Relaxed structures: CoAl on GaAs(110)

The contact is strained to fit the semiconductor's face, in one or more orientations, and the learned potential PET-MAD chose the terminations. DFT then relaxed each cell, with the semiconductor's middle held.

A periodic cell with two interfaces (Al28As28Co28Ga28), relaxed in r2SCAN:
112
Lattice="4.0097 5.6706 0 -4.0097 5.6706 0 1.9908 0.0183 41.3581" pbc="T T T"
Ga -2.005 2.835 0
Ga 2.005 2.835 0
As 0 4.253 0
As 0 9.924 0
Ga 0 5.671 2.005
Ga 4.01 5.671 2.005
As -2.005 7.088 2.005
As 2.005 7.088 2.005
Ga 2.005 2.835 4.01
As 0 4.253 4.01
Ga 2.005 8.506 4.01
As 0 9.924 4.01
Ga 0 5.671 6.015
Ga 4.01 5.671 6.015
As -2.005 7.088 6.015
As 2.005 7.088 6.015
Ga 1.922 2.838 7.992
As -0.036 4.276 8.022
Ga 1.922 8.509 7.992
As -0.036 9.946 8.022
As 1.427 1.792 10.17
Ga 0.833 5.096 10.214
As 1.427 7.463 10.17
Ga 0.833 10.766 10.214
Ga -0.669 1.965 11.683
Ga -0.669 7.636 11.683
As -1.087 4.71 11.757
As 2.923 4.71 11.757
Co -0.821 6.145 13.645
Co 3.188 6.145 13.645
Al 1.186 1.907 13.732
Co -0.819 3.342 13.668
Al 1.158 4.746 13.735
Al 1.186 7.577 13.732
Co -0.819 9.012 13.668
Al 1.158 10.416 13.735
Co 1.165 3.326 15.707
Al -0.842 4.745 15.698
Al 3.167 4.745 15.698
Co -2.846 6.162 15.706
Co 1.164 6.162 15.706
Al -0.837 7.578 15.686
Al 3.173 7.578 15.686
Co 1.165 8.997 15.707
Al 1.166 1.909 17.689
Co -0.84 3.325 17.697
Co 3.17 3.325 17.697
Al 1.165 4.744 17.691
Co -0.84 6.163 17.697
Co 3.17 6.163 17.697
Al 1.166 7.58 17.689
Al 1.165 10.415 17.691
Co 1.165 0.491 19.686
Co 1.165 3.327 19.688
Al -0.84 4.744 19.686
Al 3.17 4.744 19.686
Co 1.165 6.162 19.686
Al -0.84 7.58 19.688
Al 3.17 7.58 19.688
Co 1.165 8.997 19.688
Al 1.166 1.909 21.683
Co -0.839 3.328 21.677
Co 3.171 3.328 21.677
Al 1.166 4.745 21.685
Co -0.839 6.161 21.677
Co 3.171 6.161 21.677
Al 1.166 7.579 21.683
Al 1.166 10.415 21.685
Co 1.167 0.491 23.666
Co 1.166 3.327 23.667
Al -0.835 4.743 23.687
Al 3.174 4.743 23.687
Co 1.167 6.162 23.666
Al -0.84 7.58 23.675
Al 3.169 7.58 23.675
Co 1.166 8.997 23.667
Al 1.161 1.91 25.637
Al 1.188 4.742 25.641
Al 1.161 7.581 25.637
Al 1.188 10.413 25.641
Co -0.819 3.309 25.727
Co 3.191 3.309 25.727
Co -0.816 6.177 25.704
Co 3.194 6.177 25.704
As -1.083 7.546 27.614
As 2.926 7.546 27.614
Ga -0.667 4.801 27.689
Ga 3.343 4.801 27.689
Ga 0.837 2.262 29.154
As 1.428 4.63 29.202
Ga 0.837 7.933 29.154
As 1.428 10.3 29.202
As -0.037 7.115 31.344
As 3.973 7.115 31.344
Ga -2.089 5.677 31.38
Ga 1.92 5.677 31.38
Ga -0.003 2.852 33.339
Ga -0.003 8.523 33.34
As 2.006 4.255 33.359
As 2.006 9.926 33.359
Ga -2.019 5.689 35.343
Ga 1.991 5.689 35.343
As -0.014 7.106 35.343
As 3.996 7.106 35.343
Ga -0.014 2.854 37.348
As 1.991 4.271 37.348
Ga -0.014 8.524 37.348
As 1.991 9.942 37.348
Ga -2.019 5.689 39.353
Ga 1.991 5.689 39.353
As -0.014 7.106 39.353
As 3.996 7.106 39.353

A periodic cell with two interfaces (Al42As39Co42Ga39), relaxed in r2SCAN:
162
Lattice="4.0097 5.6706 0 -8.0194 5.6706 0 2.6652 0.9489 40.2313" pbc="T T T"
Ga -2.005 2.835 0
Ga 2.005 2.835 0
As -4.01 4.253 0
As 0 4.253 0
Ga -2.005 8.506 0
As -4.01 9.924 0
Ga -4.01 5.671 2.005
Ga 0 5.671 2.005
Ga 4.01 5.671 2.005
As -6.015 7.088 2.005
As -2.005 7.088 2.005
As 2.005 7.088 2.005
Ga -2.005 2.835 4.01
Ga 2.005 2.835 4.01
As -4.01 4.253 4.01
As 0 4.253 4.01
Ga -2.005 8.506 4.01
As -4.01 9.924 4.01
Ga -4.01 5.671 6.015
Ga 0 5.671 6.015
Ga 4.01 5.671 6.015
As -6.015 7.088 6.015
As -2.005 7.088 6.015
As 2.005 7.088 6.015
Ga -2.022 2.837 8.014
Ga 2.019 2.833 8.03
As -0.001 4.214 7.985
As -4.009 4.294 8.034
Ga -1.992 8.541 7.989
As -3.998 9.937 8.048
Ga -0.014 5.664 9.929
Ga -4.021 5.759 10.027
As 2.022 7.015 9.962
As -1.976 7.107 9.953
Ga 4.036 5.649 10.106
As -6.048 7.164 10.095
As -3.814 4.344 11.982
Ga -1.7 8.426 11.974
Ga -2.103 2.45 12.102
As -0.274 4.481 12.1
As -3.814 9.818 12.123
Ga 1.8 2.833 12.175
Al 3.711 5.871 14.042
Co -0.941 6.265 14.043
Co 0.385 2.548 14.133
Co 3.066 3.408 14.108
Al -5.668 6.689 14.118
Al -3.014 7.566 14.133
Co -2.377 9.949 14.137
Al -1.703 3.95 14.246
Al 1.139 4.954 14.154
Co -3.749 5.281 14.155
Al -0.252 8.58 14.212
Co 1.783 7.263 14.255
Co 1.02 0.616 16.129
Al 1.712 2.981 16.104
Co -0.286 4.399 16.138
Al -5.012 4.839 16.116
Al -2.317 5.795 16.097
Al 0.366 6.74 16.122
Co -4.328 7.202 16.137
Co -1.654 8.138 16.136
Al -3.657 9.582 16.107
Al -0.948 2.045 16.159
Co -2.989 3.441 16.205
Co 2.394 5.353 16.154
Co 0.375 2.508 18.132
Co 3.042 3.441 18.12
Al -1.635 3.922 18.134
Al 1.044 4.868 18.123
Co -3.654 5.33 18.126
Al 3.71 5.811 18.124
Co -0.978 6.278 18.119
Al -5.656 6.748 18.114
Co 1.7 7.229 18.141
Al -2.987 7.686 18.119
Al -0.316 8.634 18.135
Co -2.316 10.049 18.12
Al 1.706 2.975 20.115
Co -0.302 4.394 20.113
Co 2.375 5.338 20.118
Al -2.314 5.805 20.117
Co 5.047 6.279 20.113
Al 0.36 6.752 20.119
Co -4.316 7.222 20.116
Al 3.038 7.699 20.117
Co -1.65 8.166 20.117
Co 1.026 9.113 20.121
Al -3.644 9.587 20.114
Al -0.976 10.529 20.115
Co 0.366 2.505 22.092
Co 3.048 3.453 22.1
Al -1.651 3.912 22.097
Al 1.039 4.87 22.099
Co -3.655 5.324 22.112
Al 3.717 5.814 22.109
Co -0.981 6.276 22.107
Al -5.647 6.755 22.107
Co 1.698 7.226 22.115
Al -2.984 7.691 22.118
Al -0.315 8.632 22.114
Co -2.307 10.056 22.111
Co -0.315 4.388 24.027
Al 1.725 2.993 24.075
Co 2.388 5.347 24.093
Al -2.339 5.786 24.116
Co 5.068 6.3 24.076
Al 0.355 6.743 24.135
Co -4.328 7.233 24.105
Al 3.039 7.688 24.109
Co -1.655 8.148 24.095
Co 1.019 9.086 24.096
Al -3.633 9.599 24.128
Al -0.984 10.528 24.125
Co 0.445 2.54 25.975
Al -1.589 3.857 26.019
Al 0.97 4.896 25.984
Co 3.06 3.497 26.101
Co -3.712 5.226 26.097
Al 3.814 5.902 26.078
Co -1.076 6.228 26.076
Al -2.994 7.638 26.114
Al -0.342 8.513 26.096
Co -2.28 10.026 26.121
Al -5.646 6.819 26.191
Co 1.733 7.211 26.186
Ga 0.558 3.394 28.128
As 2.395 5.419 28.126
Ga -3.539 9.449 28.056
As -1.15 10.77 28.112
As -1.147 5.293 28.248
Ga 0.965 9.38 28.258
Ga -5.327 6.599 30.126
As -3.381 8.113 30.138
Ga -1.356 6.707 30.204
As 0.676 2.291 30.269
Ga 2.652 6.608 30.299
As 0.69 8.054 30.275
Ga 0.642 3.784 32.217
As -1.343 5.242 32.198
As 2.664 5.161 32.245
Ga -3.333 9.452 32.202
Ga 0.674 9.488 32.241
As -1.331 10.886 32.183
As 0.66 2.367 34.217
Ga -5.354 6.62 34.217
Ga -1.344 6.62 34.217
Ga 2.665 6.62 34.217
As -3.349 8.037 34.217
As 0.66 8.037 34.217
Ga 0.66 3.784 36.222
As -1.344 5.202 36.222
As 2.665 5.202 36.222
Ga -3.349 9.455 36.222
Ga 0.66 9.455 36.222
As -1.344 10.872 36.222
As 0.66 2.367 38.226
Ga -5.354 6.62 38.226
Ga -1.344 6.62 38.226
Ga 2.665 6.62 38.226
As -3.349 8.037 38.226
As 0.66 8.037 38.226

A periodic cell with two interfaces (Al30As30Co24Ga30), relaxed in r2SCAN:
114
Lattice="0 5.6706 0 -8.0194 0 0 2.6317 -2.8471 44.4461" pbc="T T T"
Ga -6.015 2.835 0
Ga -2.005 2.835 0
As -4.01 4.253 0
As 0 4.253 0
Ga -4.01 0 2.005
Ga 0 0 2.005
As -6.015 1.418 2.005
As -2.005 1.418 2.005
Ga -6.015 2.835 4.01
Ga -2.005 2.835 4.01
As -4.01 4.253 4.01
As 0 4.253 4.01
Ga -4.01 0 6.015
Ga 0 0 6.015
As -6.015 1.418 6.015
As -2.005 1.418 6.015
Ga -6.017 2.827 8.031
Ga -2.007 2.838 8.017
As -4.014 4.248 8.011
As -0.001 4.248 8.011
Ga -4.01 0 10.005
Ga -0.008 0 10.005
As -6.019 1.406 10.044
As -2.009 1.418 10.02
Ga -6.02 2.849 12.04
Ga -2.011 2.824 12.036
As -4.018 4.242 11.992
As -0.004 4.241 11.992
As -2.012 1.33 14.004
Ga -4.044 -0.178 14.085
Ga 0.021 -0.177 14.084
As -6.021 1.541 14.139
Al -4.68 -0.924 16.433
Al 0.626 -0.925 16.432
Al -2.027 1.945 16.414
Al -2.029 -0.884 16.52
Al -4.737 1.913 16.46
Al 0.683 1.911 16.461
Co -6.036 0.494 17.899
Co -3.364 0.531 17.893
Co -0.691 0.53 17.892
Co -3.364 3.324 17.868
Co -0.691 3.325 17.866
Co -6.037 3.355 17.878
Al -4.694 -0.91 19.349
Al 0.639 -0.909 19.349
Al -2.028 -0.909 19.356
Al -4.708 1.925 19.36
Al -2.027 1.926 19.359
Al 0.652 1.924 19.36
Co -6.037 0.502 20.793
Co -3.365 0.507 20.792
Co -0.692 0.506 20.792
Co -6.038 3.347 20.787
Co -3.366 3.343 20.785
Co -0.691 3.343 20.785
Al -4.699 -0.911 22.224
Al -2.03 -0.912 22.224
Al 0.643 -0.91 22.225
Al -4.704 1.924 22.224
Al -2.027 1.925 22.223
Al 0.646 1.924 22.223
Co -6.038 0.507 23.663
Co -3.365 0.511 23.661
Co -0.693 0.508 23.663
Co -6.039 3.342 23.656
Co -3.366 3.337 23.655
Co -0.692 3.341 23.656
Al -4.695 -0.911 25.087
Al -2.036 -0.912 25.088
Al 0.643 -0.911 25.089
Al -4.709 1.925 25.098
Al -2.023 1.925 25.099
Al 0.644 1.925 25.092
Co -3.367 3.329 26.548
Co -6.039 0.487 26.58
Co -3.366 0.518 26.569
Co -0.693 0.488 26.581
Co -6.039 3.365 26.554
Co -0.693 3.365 26.555
Al 0.645 1.95 27.927
Al -4.666 -0.924 27.988
Al -2.067 -0.926 27.987
Al 0.643 -0.892 28.035
Al -4.722 1.909 28.014
Al -2.01 1.908 28.014
As -3.381 -1.297 30.307
As 0.631 -1.513 30.442
Ga -5.354 2.651 30.361
Ga -1.405 2.653 30.363
Ga -3.38 0.008 32.408
Ga 0.631 -0.019 32.41
As -5.382 1.4 32.454
As -1.376 1.4 32.454
As -3.38 -1.438 34.402
As 0.629 -1.424 34.426
Ga -5.39 2.828 34.442
Ga -1.371 2.827 34.442
Ga -3.381 -0.019 36.416
Ga 0.629 -0.008 36.43
As -5.384 1.403 36.435
As -1.378 1.402 36.435
As -3.383 -1.429 38.431
As 0.627 -1.429 38.431
Ga -5.388 2.824 38.431
Ga -1.378 2.824 38.431
Ga -3.383 -0.012 40.436
Ga 0.627 -0.012 40.436
As -5.388 1.406 40.436
As -1.378 1.406 40.436
As -3.383 -1.429 42.441
As 0.627 -1.429 42.441
Ga -5.388 2.824 42.441
Ga -1.378 2.824 42.441
